Relaxed structures from a DFT study of these cases:
- tetrakis(dimethylamido)hafnium adsorbed on a full inhibitor layer of bis(dimethylamino)dimethylsilane (bound by SiMe2(NMe2)2 + H* → SiC4H12N* + C2H7N; 1.7 per nm²) on amorphous HfO2 with 6.7 OH per nm²
- the reaction Hf(NMe2)4 → HfC8H24N4(H)* (in which the surface's O-H bond parts, with what it took from the surface in brackets; Hf(NMe2)4 = tetrakis(dimethylamido)hafnium) at a full inhibitor layer of bis(dimethylamino)dimethylsilane (bound by SiMe2(NMe2)2 + H* → SiC4H12N* + C2H7N; 1.7 per nm²) on amorphous HfO2 with 6.7 OH per nm²
- the reaction O-H* + Hf(NMe2)4 → O-Hf(NMe2)3* + HNMe2 (Hf(NMe2)4 = tetrakis(dimethylamido)hafnium) at a full inhibitor layer of bis(dimethylamino)dimethylsilane (bound by SiMe2(NMe2)2 + H* → SiC4H12N* + C2H7N; 1.7 per nm²) on amorphous HfO2 with 6.7 OH per nm²
- the reaction O-[C4H12NSi]* + Hf(NMe2)4 → O-Hf(NMe2)3* + [C4H12NSi]NMe2 (Hf(NMe2)4 = tetrakis(dimethylamido)hafnium) at a full inhibitor layer of bis(dimethylamino)dimethylsilane (bound by SiMe2(NMe2)2 + H* → SiC4H12N* + C2H7N; 1.7 per nm²) on amorphous HfO2 with 6.7 OH per nm²
- tetrakis(dimethylamido)hafnium adsorbed on a full inhibitor layer of bis(dimethylamino)dimethylsilane (bound by SiMe2(NMe2)2 + H* → SiC4H12N* + C2H7N; 1.7 per nm²), less one molecule per cell, on amorphous HfO2 with 6.7 OH per nm²
- the reaction O-H* + Hf(NMe2)4 → O-Hf(NMe2)3* + HNMe2 (Hf(NMe2)4 = tetrakis(dimethylamido)hafnium) at a full inhibitor layer of bis(dimethylamino)dimethylsilane (bound by SiMe2(NMe2)2 + H* → SiC4H12N* + C2H7N; 1.7 per nm²), less one molecule per cell, on amorphous HfO2 with 6.7 OH per nm²
- the reaction Hf(NMe2)4 → HfC8H24N4(H)* (in which the surface's O-H bond parts, with what it took from the surface in brackets; Hf(NMe2)4 = tetrakis(dimethylamido)hafnium) at a full inhibitor layer of bis(dimethylamino)dimethylsilane (bound by SiMe2(NMe2)2 + H* → SiC4H12N* + C2H7N; 1.7 per nm²), less one molecule per cell, on amorphous HfO2 with 6.7 OH per nm²
- the reaction O-[C4H12NSi]* + Hf(NMe2)4 → O-Hf(NMe2)3* + [C4H12NSi]NMe2 (Hf(NMe2)4 = tetrakis(dimethylamido)hafnium) at a full inhibitor layer of bis(dimethylamino)dimethylsilane (bound by SiMe2(NMe2)2 + H* → SiC4H12N* + C2H7N; 1.7 per nm²), less one molecule per cell, on amorphous HfO2 with 6.7 OH per nm²

They can include metastable forms and reference structures, such as a clean host or a free molecule. Learned potentials proposed many of the starting structures, and made any amorphous part.

A slab (C12H49Hf29N5O63Si), relaxed in r2SCAN+rVV10 with the first 49 atoms held:
159
Lattice="11.0452 0 0 -0.3012 10.8186 0 0 0 30" pbc="T T F"
H 3.936 6.808 6
O 4.147 7.473 6.655
H 0.503 1.544 7.021
H 2.618 3.776 7.005
O 1.034 0.885 7.479
O 1.971 3.436 7.627
H 6.892 8.544 7.691
O 1.544 9.102 7.87
O 9.528 8.735 8.066
Hf 3.057 7.979 8.209
H 4.377 10.627 8.22
O 2.018 6.307 8.3
O 4.565 9.685 8.312
O 6.901 8.257 8.61
Hf -0.088 9.996 8.559
O 10.165 4.413 8.75
Hf 2.333 1.742 8.914
O 4.261 1.958 8.916
Hf 1.026 4.792 8.981
H 6.879 6.044 8.958
O 9.872 0.572 9.287
O 6.962 5.309 9.578
O 7.571 2.533 9.751
Hf 8.725 8.243 9.782
O 1.72 0.124 9.932
Hf 5.617 9.168 10.042
O 1.548 3.061 10.13
Hf 8.717 4.309 10.109
O 3.958 7.954 10.117
Hf 5.618 2.347 10.356
O 9.403 6.454 10.389
O 10.53 9.066 10.431
O 5.564 0.263 10.567
Hf 8.797 1.012 10.78
O 7.66 9.826 10.836
O 0.983 5.385 10.872
O 5.046 4.194 10.951
O 6.887 7.56 10.973
O 9.74 2.813 11.216
Hf 6.206 5.764 11.69
O 1.466 8.172 11.661
Hf 0.733 10.249 11.7
Hf -0.152 6.857 11.828
Hf 0.517 3.438 11.92
O 7.726 4.499 11.956
O 4.279 2.079 12.061
O 6.846 1.814 12.203
Hf 3.387 7.977 12.179
O 5.192 9.052 12.168
O 9.988 0.147 12.248
O 0.995 1.47 12.332
O 4.177 6.137 12.352
O 2.804 10.212 12.53
Hf 5.235 0.333 12.606
O 10.298 5.047 12.602
Hf 7.38 8.696 12.739
Hf 4.047 3.965 12.838
O 9.386 8.087 12.772
O 2.078 3.933 13.117
O 6.731 6.891 13.464
O 6.74 10.473 13.478
Hf 7.513 3.151 13.608
O 5.822 4.293 13.612
O 0.488 9.85 13.778
Hf 10.794 1.045 13.977
O 0.348 6.908 13.956
O 8.881 1.727 14.242
O -0.06 3.15 14.196
O 2.914 8.194 14.296
O 4.521 0.182 14.463
Hf 10.234 5.164 14.586
Hf 2.372 10.22 14.639
Hf 10.103 8.561 14.736
O 8.291 4.694 14.814
O 7.937 8.753 14.834
O 3.888 2.797 14.947
O 3.242 5.197 14.94
O 1.591 1.231 15.005
H 5.797 4.852 14.956
O 6.612 1.918 15.091
Hf 1.888 3.31 15.088
Hf 7.917 0.156 15.151
O 9.622 10.501 15.344
Hf 2.013 6.727 15.416
Hf 7.383 6.697 15.366
O 9.412 6.818 15.645
O 0.765 5.018 15.811
O 5.871 5.33 15.864
Hf 4.925 1.449 16.032
O 0.713 8.429 16.257
O 3.149 10.775 16.591
O 6.192 10.755 16.673
Hf 4.15 4.885 16.869
O 6.547 7.718 16.889
H 6.04 9.825 16.928
O 2.981 6.521 17.115
H 0.233 1.933 17.154
O 2.464 3.587 17.151
H 9.264 0.99 17.449
O 5.005 2.906 17.477
H 1.724 4.076 17.53
H 5.99 7.249 17.524
H 2.728 10.592 17.47
H 1.714 1.29 17.863
C 0.643 1.376 18.018
H 0.464 5.631 18.03
H 8.138 3.224 18.079
H 9.186 7.005 18.063
H 3.665 8.451 18.14
N 11.037 0.098 18.154
H 5.652 3.036 18.24
H 7.559 4.889 18.208
Hf 0.544 9.005 18.224
C 9.622 0.351 18.284
H 8.731 10.253 18.287
O 4.973 5.485 18.633
C 7.801 3.993 18.785
H 2.353 6.864 18.843
H 4.412 9.907 18.814
H 0.473 2.02 18.901
H 7.97 7.98 18.888
C 8.952 7.501 19.009
C 3.616 9.163 18.965
N 2.309 9.816 19.039
C 0.682 5.767 19.092
H 9.389 0.922 19.199
N 1.446 7.003 19.306
N 9.977 8.452 19.361
N 6.618 3.538 19.51
H 8.637 4.225 19.46
H 1.228 4.892 19.469
H 10.784 5.832 19.631
H 7.227 1.534 19.666
H 8.841 6.719 19.778
H 3.375 0.788 19.87
H 3.864 8.627 19.894
Si 5.435 4.755 19.998
C 2.639 -0.001 20.092
H 3.616 3.08 20.072
H 1.665 0.473 20.213
C 6.89 2.354 20.311
C 9.672 9.101 20.614
H 8.701 9.621 20.581
H 6.874 6.636 20.746
C 1.605 7.222 20.747
H 5.985 2.025 20.822
C 4.014 3.822 20.77
H 2.175 8.129 20.933
H 10.435 9.843 20.87
H 3.209 4.526 20.995
H 7.672 2.527 21.064
H 2.629 10.379 21.059
C 6.117 5.999 21.206
H 2.109 6.378 21.232
H 0.617 7.335 21.194
H 9.614 8.378 21.445
H 5.314 6.651 21.562
H 4.268 3.319 21.705
H 6.563 5.516 22.08

A slab (C12H49Hf29N5O63Si), relaxed in r2SCAN+rVV10 with the first 49 atoms held:
159
Lattice="11.0452 0 0 -0.3012 10.8186 0 0 0 30" pbc="T T F"
H 3.936 6.808 6
O 4.147 7.473 6.655
H 0.503 1.544 7.021
H 2.618 3.776 7.005
O 1.034 0.885 7.479
O 1.971 3.436 7.627
H 6.892 8.544 7.691
O 1.544 9.102 7.87
O 9.528 8.735 8.066
Hf 3.057 7.979 8.209
H 4.377 10.627 8.22
O 2.018 6.307 8.3
O 4.565 9.685 8.312
O 6.901 8.257 8.61
Hf -0.088 9.996 8.559
O 10.165 4.413 8.75
Hf 2.333 1.742 8.914
O 4.261 1.958 8.916
Hf 1.026 4.792 8.981
H 6.879 6.044 8.958
O 9.872 0.572 9.287
O 6.962 5.309 9.578
O 7.571 2.533 9.751
Hf 8.725 8.243 9.782
O 1.72 0.124 9.932
Hf 5.617 9.168 10.042
O 1.548 3.061 10.13
Hf 8.717 4.309 10.109
O 3.958 7.954 10.117
Hf 5.618 2.347 10.356
O 9.403 6.454 10.389
O 10.53 9.066 10.431
O 5.564 0.263 10.567
Hf 8.797 1.012 10.78
O 7.66 9.826 10.836
O 0.983 5.385 10.872
O 5.046 4.194 10.951
O 6.887 7.56 10.973
O 9.74 2.813 11.216
Hf 6.206 5.764 11.69
O 1.466 8.172 11.661
Hf 0.733 10.249 11.7
Hf -0.152 6.857 11.828
Hf 0.517 3.438 11.92
O 7.726 4.499 11.956
O 4.279 2.079 12.061
O 6.846 1.814 12.203
Hf 3.387 7.977 12.179
O 5.192 9.052 12.168
O 9.962 0.17 12.262
O 0.99 1.487 12.344
O 4.177 6.117 12.34
O 2.789 10.186 12.541
Hf 5.154 0.296 12.63
O 10.291 5.045 12.593
Hf 7.385 8.696 12.744
Hf 4.038 3.974 12.804
O 9.409 8.098 12.802
O 2.077 3.962 13.147
O 6.74 6.891 13.464
O 6.707 10.464 13.476
Hf 7.487 3.135 13.597
O 5.802 4.288 13.605
O 0.45 9.909 13.737
O 0.395 6.877 13.927
Hf 10.785 1.065 13.987
O -0.067 3.162 14.205
O 3.007 8.12 14.249
O 8.863 1.738 14.28
O 4.469 0.07 14.522
Hf 10.24 5.158 14.577
O 8.294 4.709 14.814
Hf 10.16 8.606 14.756
Hf 2.259 10.092 14.771
H 5.781 4.9 14.909
O 7.931 8.761 14.853
O 3.872 2.823 15.005
Hf 7.893 0.145 15.139
O 1.552 1.241 15.064
O 6.552 1.879 15.055
Hf 1.87 3.328 15.11
O 3.223 5.242 15.059
Hf 7.444 6.688 15.365
Hf 1.936 6.812 15.388
O 9.614 10.525 15.399
O 9.479 6.843 15.62
O 0.751 5.041 15.831
O 5.871 5.345 15.835
O 0.995 8.637 15.892
Hf 4.869 1.39 16.009
O 3.065 10.795 16.686
O 6.227 10.784 16.724
Hf 4.196 4.778 16.844
O 6.783 7.55 17.052
H 6.101 9.878 17.053
O 2.417 3.602 17.195
O 2.951 6.524 17.219
H 2.684 0.101 17.401
H 8.172 3.235 17.431
H 10.859 0.408 17.504
O 5.004 2.876 17.461
H 1.707 4.18 17.505
H 0.703 1.923 17.613
H 6.204 7.027 17.623
H 7.757 4.911 17.787
H 9.992 6.463 17.869
H 8.846 8.72 17.879
H 2.924 7.128 18.004
H 5.779 3.021 18.107
C 0.366 1.054 18.189
C 8.02 3.955 18.244
O 5.081 5.414 18.567
H 4.193 9.605 18.567
N 1.499 0.342 18.762
H 8.969 4.081 18.782
C 10.439 6.713 18.839
H 2.79 2.011 18.946
H 0.384 6.248 18.871
H 4.94 8.047 18.949
C 9.29 8.847 18.875
H 10.727 1.424 18.972
N 10.551 8.144 19.013
H 9.427 9.922 19.049
N 6.948 3.515 19.135
H 7.632 1.531 19.184
C 4.231 8.803 19.307
N 2.903 8.238 19.496
Hf 1.099 9.241 19.523
C 2.335 1.231 19.567
H 9.824 6.257 19.629
H 8.542 8.498 19.601
Si 5.904 4.772 19.813
C 7.336 2.324 19.881
H 7.492 6.641 19.875
H 3.154 0.67 20.035
H 3.418 6.263 20.056
H 4.639 9.206 20.249
H 1.763 1.718 20.371
H 6.499 1.951 20.471
H 4.236 3.094 20.539
C 2.91 7.143 20.463
H 8.184 2.511 20.555
C 6.898 6.116 20.627
H 1.887 6.847 20.724
C 4.785 3.903 21.027
H 6.241 6.854 21.097
H 4.051 4.601 21.434
H 7.578 5.734 21.393
H 3.413 7.43 21.398
N 0.797 9.523 21.516
H 9.814 8.993 21.603
H 2.822 10.013 21.831
H 5.335 3.482 21.872
C 10.622 9.312 22.263
C 1.88 9.939 22.383
H 1.993 0.101 22.848
H 10.298 10.227 22.782
H 10.749 8.535 23.034
H 2.04 9.217 23.2

A slab (C12H49Hf29N5O63Si), relaxed in r2SCAN+rVV10 with the first 49 atoms held:
159
Lattice="11.0452 0 0 -0.3012 10.8186 0 0 0 30" pbc="T T F"
H 3.936 6.808 6
O 4.147 7.473 6.655
H 0.503 1.544 7.021
H 2.618 3.776 7.005
O 1.034 0.885 7.479
O 1.971 3.436 7.627
H 6.892 8.544 7.691
O 1.544 9.102 7.87
O 9.528 8.735 8.066
Hf 3.057 7.979 8.209
H 4.377 10.627 8.22
O 2.018 6.307 8.3
O 4.565 9.685 8.312
O 6.901 8.257 8.61
Hf -0.088 9.996 8.559
O 10.165 4.413 8.75
Hf 2.333 1.742 8.914
O 4.261 1.958 8.916
Hf 1.026 4.792 8.981
H 6.879 6.044 8.958
O 9.872 0.572 9.287
O 6.962 5.309 9.578
O 7.571 2.533 9.751
Hf 8.725 8.243 9.782
O 1.72 0.124 9.932
Hf 5.617 9.168 10.042
O 1.548 3.061 10.13
Hf 8.717 4.309 10.109
O 3.958 7.954 10.117
Hf 5.618 2.347 10.356
O 9.403 6.454 10.389
O 10.53 9.066 10.431
O 5.564 0.263 10.567
Hf 8.797 1.012 10.78
O 7.66 9.826 10.836
O 0.983 5.385 10.872
O 5.046 4.194 10.951
O 6.887 7.56 10.973
O 9.74 2.813 11.216
Hf 6.206 5.764 11.69
O 1.466 8.172 11.661
Hf 0.733 10.249 11.7
Hf -0.152 6.857 11.828
Hf 0.517 3.438 11.92
O 7.726 4.499 11.956
O 4.279 2.079 12.061
O 6.846 1.814 12.203
Hf 3.387 7.977 12.179
O 5.192 9.052 12.168
O 9.959 0.168 12.265
O 0.986 1.484 12.342
O 4.175 6.116 12.339
O 2.791 10.183 12.54
Hf 5.152 0.297 12.63
O 10.292 5.043 12.592
Hf 7.384 8.695 12.745
Hf 4.036 3.983 12.796
O 9.409 8.097 12.801
O 2.08 3.94 13.149
O 6.737 6.89 13.464
O 6.703 10.462 13.479
Hf 7.483 3.13 13.602
O 5.797 4.28 13.603
O 0.451 9.908 13.737
O 0.396 6.875 13.925
Hf 10.785 1.064 13.987
O -0.069 3.16 14.207
O 3.01 8.119 14.249
O 8.862 1.735 14.28
O 4.46 0.086 14.521
Hf 10.239 5.157 14.575
O 8.292 4.708 14.812
Hf 10.162 8.602 14.755
Hf 2.257 10.09 14.772
H 5.78 4.901 14.905
O 7.931 8.758 14.853
O 3.218 5.233 15.043
Hf 7.895 0.141 15.139
O 1.558 1.239 15.061
O 6.553 1.874 15.062
O 3.879 2.839 15.075
Hf 1.868 3.329 15.119
Hf 7.444 6.685 15.366
Hf 1.94 6.806 15.388
O 9.616 10.522 15.398
O 9.478 6.841 15.618
O 0.75 5.041 15.829
O 5.869 5.342 15.831
O 0.994 8.632 15.888
Hf 4.877 1.372 16.03
O 3.07 10.775 16.691
O 6.232 10.768 16.727
Hf 4.198 4.739 16.828
O 6.786 7.541 17.056
H 6.111 9.861 17.053
O 2.398 3.603 17.207
O 2.96 6.503 17.208
H 2.7 0.063 17.419
H 10.888 0.345 17.505
O 5.007 2.848 17.49
H 8.172 3.2 17.457
H 1.698 4.189 17.525
H 0.732 1.862 17.59
H 6.199 7.017 17.617
H 7.738 4.879 17.768
H 9.944 6.476 17.874
H 2.938 7.1 17.995
H 8.832 8.743 17.954
H 5.774 2.994 18.141
C 0.388 1.006 18.181
C 8.015 3.941 18.251
O 5.077 5.387 18.552
H 4.2 9.586 18.599
N 1.513 0.308 18.784
H 8.965 4.093 18.78
H 0.354 6.218 18.839
C 10.415 6.699 18.838
H 10.739 1.394 18.946
H 2.796 1.985 18.946
H 4.939 8.017 18.946
C 9.299 8.847 18.942
N 10.553 8.123 19.042
H 9.456 9.917 19.132
N 6.953 3.511 19.159
H 7.665 1.539 19.258
C 4.237 8.769 19.322
N 2.906 8.208 19.505
C 2.339 1.215 19.577
H 9.809 6.235 19.631
Hf 1.106 9.213 19.555
H 8.563 8.497 19.681
Si 5.9 4.774 19.811
H 7.477 6.654 19.846
C 7.36 2.346 19.935
H 3.4 6.217 20.028
H 3.155 0.667 20.065
H 4.652 9.151 20.27
H 1.758 1.717 20.366
H 6.532 1.979 20.539
C 2.905 7.096 20.453
H 8.209 2.564 20.599
H 4.227 3.112 20.568
C 6.885 6.137 20.604
H 1.879 6.808 20.711
C 4.788 3.922 21.043
H 6.224 6.878 21.063
H 7.565 5.768 21.376
H 3.415 7.361 21.392
H 4.064 4.628 21.454
N 0.822 9.496 21.552
H 9.844 8.955 21.67
H 2.849 10 21.834
H 5.345 3.504 21.884
C 10.662 9.274 22.318
C 1.917 9.916 22.402
H 10.342 10.184 22.848
H 2.03 0.074 22.874
H 10.807 8.494 23.082
H 2.097 9.193 23.212

A slab (C4H25Hf28NO63Si), relaxed in r2SCAN+rVV10 with the first 49 atoms held:
122
Lattice="11.0452 0 0 -0.3012 10.8186 0 0 0 30" pbc="T T F"
H 3.936 6.808 6
O 4.147 7.473 6.655
H 0.503 1.544 7.021
H 2.618 3.776 7.005
O 1.034 0.885 7.479
O 1.971 3.436 7.627
H 6.892 8.544 7.691
O 1.544 9.102 7.87
O 9.528 8.735 8.066
Hf 3.057 7.979 8.209
H 4.377 10.627 8.22
O 2.018 6.307 8.3
O 4.565 9.685 8.312
O 6.901 8.257 8.61
Hf -0.088 9.996 8.559
O 10.165 4.413 8.75
Hf 2.333 1.742 8.914
O 4.261 1.958 8.916
Hf 1.026 4.792 8.981
H 6.879 6.044 8.958
O 9.872 0.572 9.287
O 6.962 5.309 9.578
O 7.571 2.533 9.751
Hf 8.725 8.243 9.782
O 1.72 0.124 9.932
Hf 5.617 9.168 10.042
O 1.548 3.061 10.13
Hf 8.717 4.309 10.109
O 3.958 7.954 10.117
Hf 5.618 2.347 10.356
O 9.403 6.454 10.389
O 10.53 9.066 10.431
O 5.564 0.263 10.567
Hf 8.797 1.012 10.78
O 7.66 9.826 10.836
O 0.983 5.385 10.872
O 5.046 4.194 10.951
O 6.887 7.56 10.973
O 9.74 2.813 11.216
Hf 6.206 5.764 11.69
O 1.466 8.172 11.661
Hf 0.733 10.249 11.7
Hf -0.152 6.857 11.828
Hf 0.517 3.438 11.92
O 7.726 4.499 11.956
O 4.279 2.079 12.061
O 6.846 1.814 12.203
Hf 3.387 7.977 12.179
O 5.192 9.052 12.168
O 9.96 0.164 12.262
O 0.984 1.479 12.341
O 4.174 6.114 12.333
O 2.795 10.178 12.549
Hf 5.153 0.299 12.636
O 10.295 5.039 12.596
Hf 7.387 8.699 12.741
Hf 4.03 3.995 12.779
O 9.41 8.091 12.796
O 2.085 3.896 13.154
O 6.739 6.889 13.464
O 6.694 10.46 13.484
Hf 7.485 3.129 13.606
O 5.785 4.26 13.604
O 0.453 9.905 13.731
O 0.395 6.869 13.92
Hf 10.791 1.062 13.99
O -0.07 3.155 14.222
O 3.019 8.111 14.244
O 8.864 1.729 14.262
O 4.441 0.137 14.53
Hf 10.23 5.154 14.581
O 8.286 4.703 14.811
Hf 10.164 8.599 14.755
O 7.943 8.765 14.837
Hf 2.257 10.088 14.759
H 5.794 4.897 14.902
O 3.207 5.205 15.022
Hf 7.912 0.135 15.137
O 1.568 1.226 15.075
O 6.569 1.874 15.085
Hf 1.863 3.324 15.146
O 3.896 2.856 15.213
Hf 7.432 6.704 15.369
Hf 1.933 6.801 15.376
O 9.628 10.522 15.396
O 9.469 6.841 15.623
O 0.75 5.045 15.824
O 5.876 5.336 15.827
O 0.998 8.62 15.864
Hf 4.926 1.355 16.08
O 3.115 10.704 16.708
O 6.251 10.726 16.713
Hf 4.202 4.662 16.792
O 6.684 7.634 16.981
H 6.149 9.804 17.013
O 2.368 3.577 17.231
O 2.961 6.448 17.181
H 2.502 10.794 17.443
H 6.088 7.123 17.546
O 5.046 2.816 17.556
H 1.693 4.161 17.597
H 7.557 4.552 17.566
H 8.208 2.946 17.856
H 3.145 6.945 17.98
H 5.718 2.991 18.294
C 7.922 3.884 18.347
O 5.017 5.453 18.484
H 8.82 4.321 18.805
N 6.862 3.634 19.326
H 7.613 6.797 19.447
Si 5.893 5.044 19.784
H 7.607 1.744 19.857
C 7.292 2.676 20.338
C 6.996 6.459 20.283
H 6.402 7.316 20.61
H 8.141 3.045 20.932
H 4.213 3.624 20.916
H 6.472 2.445 21.016
H 7.658 6.181 21.107
C 4.783 4.517 21.183
H 4.064 5.315 21.387
H 5.322 4.317 22.111

A slab (C12H49Hf29N5O63Si), relaxed in r2SCAN+rVV10 with the first 49 atoms held:
159
Lattice="11.0452 0 0 -0.3012 10.8186 0 0 0 30" pbc="T T F"
H 3.936 6.808 6
O 4.147 7.473 6.655
H 0.503 1.544 7.021
H 2.618 3.776 7.005
O 1.034 0.885 7.479
O 1.971 3.436 7.627
H 6.892 8.544 7.691
O 1.544 9.102 7.87
O 9.528 8.735 8.066
Hf 3.057 7.979 8.209
H 4.377 10.627 8.22
O 2.018 6.307 8.3
O 4.565 9.685 8.312
O 6.901 8.257 8.61
Hf -0.088 9.996 8.559
O 10.165 4.413 8.75
Hf 2.333 1.742 8.914
O 4.261 1.958 8.916
Hf 1.026 4.792 8.981
H 6.879 6.044 8.958
O 9.872 0.572 9.287
O 6.962 5.309 9.578
O 7.571 2.533 9.751
Hf 8.725 8.243 9.782
O 1.72 0.124 9.932
Hf 5.617 9.168 10.042
O 1.548 3.061 10.13
Hf 8.717 4.309 10.109
O 3.958 7.954 10.117
Hf 5.618 2.347 10.356
O 9.403 6.454 10.389
O 10.53 9.066 10.431
O 5.564 0.263 10.567
Hf 8.797 1.012 10.78
O 7.66 9.826 10.836
O 0.983 5.385 10.872
O 5.046 4.194 10.951
O 6.887 7.56 10.973
O 9.74 2.813 11.216
Hf 6.206 5.764 11.69
O 1.466 8.172 11.661
Hf 0.733 10.249 11.7
Hf -0.152 6.857 11.828
Hf 0.517 3.438 11.92
O 7.726 4.499 11.956
O 4.279 2.079 12.061
O 6.846 1.814 12.203
Hf 3.387 7.977 12.179
O 5.192 9.052 12.168
O 9.987 0.147 12.248
O 0.996 1.47 12.333
O 4.177 6.137 12.352
O 2.804 10.211 12.53
Hf 5.236 0.334 12.606
O 10.298 5.046 12.602
Hf 7.38 8.695 12.74
Hf 4.046 3.968 12.837
O 9.385 8.087 12.772
O 2.078 3.93 13.118
O 6.73 6.89 13.465
O 6.741 10.473 13.48
Hf 7.512 3.151 13.61
O 5.821 4.292 13.613
O 0.488 9.849 13.778
Hf 10.793 1.044 13.977
O 0.348 6.907 13.955
O 8.88 1.727 14.245
O -0.061 3.149 14.196
O 2.915 8.194 14.296
O 4.519 0.184 14.462
Hf 10.234 5.164 14.586
Hf 2.372 10.219 14.637
Hf 10.103 8.56 14.735
O 8.291 4.692 14.815
O 7.936 8.751 14.835
O 3.242 5.196 14.938
O 1.589 1.231 15.007
O 3.888 2.799 14.958
H 5.798 4.85 14.959
O 6.61 1.916 15.091
Hf 1.886 3.307 15.089
Hf 7.917 0.156 15.153
O 9.622 10.5 15.342
Hf 2.013 6.726 15.416
Hf 7.383 6.695 15.368
O 9.413 6.817 15.647
O 0.764 5.018 15.811
O 5.872 5.328 15.867
Hf 4.924 1.446 16.035
O 0.712 8.422 16.255
O 3.147 10.772 16.591
O 6.191 10.753 16.674
Hf 4.147 4.876 16.867
O 6.552 7.714 16.894
H 6.041 9.823 16.93
O 2.983 6.516 17.114
H 0.221 1.919 17.152
O 2.459 3.581 17.152
H 9.254 0.977 17.442
O 4.999 2.9 17.481
H 1.72 4.071 17.531
H 5.989 7.244 17.524
H 2.722 10.589 17.468
H 1.7 1.283 17.869
C 0.628 1.365 18.019
H 8.106 3.224 18.035
H 0.5 5.603 18.039
H 9.247 6.928 18.075
H 3.662 8.455 18.139
N 11.025 0.085 18.154
H 5.649 3.034 18.244
H 7.563 4.895 18.225
Hf 0.538 8.994 18.222
C 9.609 0.335 18.276
H 8.72 10.235 18.271
O 4.963 5.475 18.636
C 7.795 3.978 18.77
H 2.365 6.878 18.85
H 4.404 9.91 18.821
H 0.452 2.01 18.9
H 7.989 7.871 18.873
C 8.988 7.432 19.01
C 3.608 9.164 18.967
N 2.299 9.814 19.038
C 0.723 5.742 19.099
H 9.369 0.901 19.192
N 1.454 7 19.308
H 8.645 4.172 19.439
N 9.97 8.431 19.353
N 6.615 3.525 19.501
H 1.299 4.884 19.47
H 7.202 1.511 19.616
H 10.83 5.778 19.647
H 8.902 6.662 19.794
H 3.354 0.795 19.861
H 3.853 8.625 19.895
Si 5.438 4.744 19.998
C 2.626 0 20.089
H 3.598 3.097 20.08
H 1.649 0.465 20.215
C 6.879 2.323 20.278
H 8.632 9.558 20.545
C 9.627 9.086 20.593
H 6.917 6.597 20.736
C 1.604 7.23 20.749
H 5.974 1.995 20.789
C 4.023 3.816 20.786
H 10.353 9.867 20.84
H 2.13 8.164 20.933
H 7.668 2.473 21.029
H 3.234 4.525 21.049
H 2.627 10.384 21.055
C 6.14 5.985 21.197
H 2.147 6.412 21.235
H 0.612 7.299 21.196
H 9.597 8.374 21.434
H 5.351 6.662 21.538
H 4.294 3.286 21.701
H 6.566 5.501 22.079
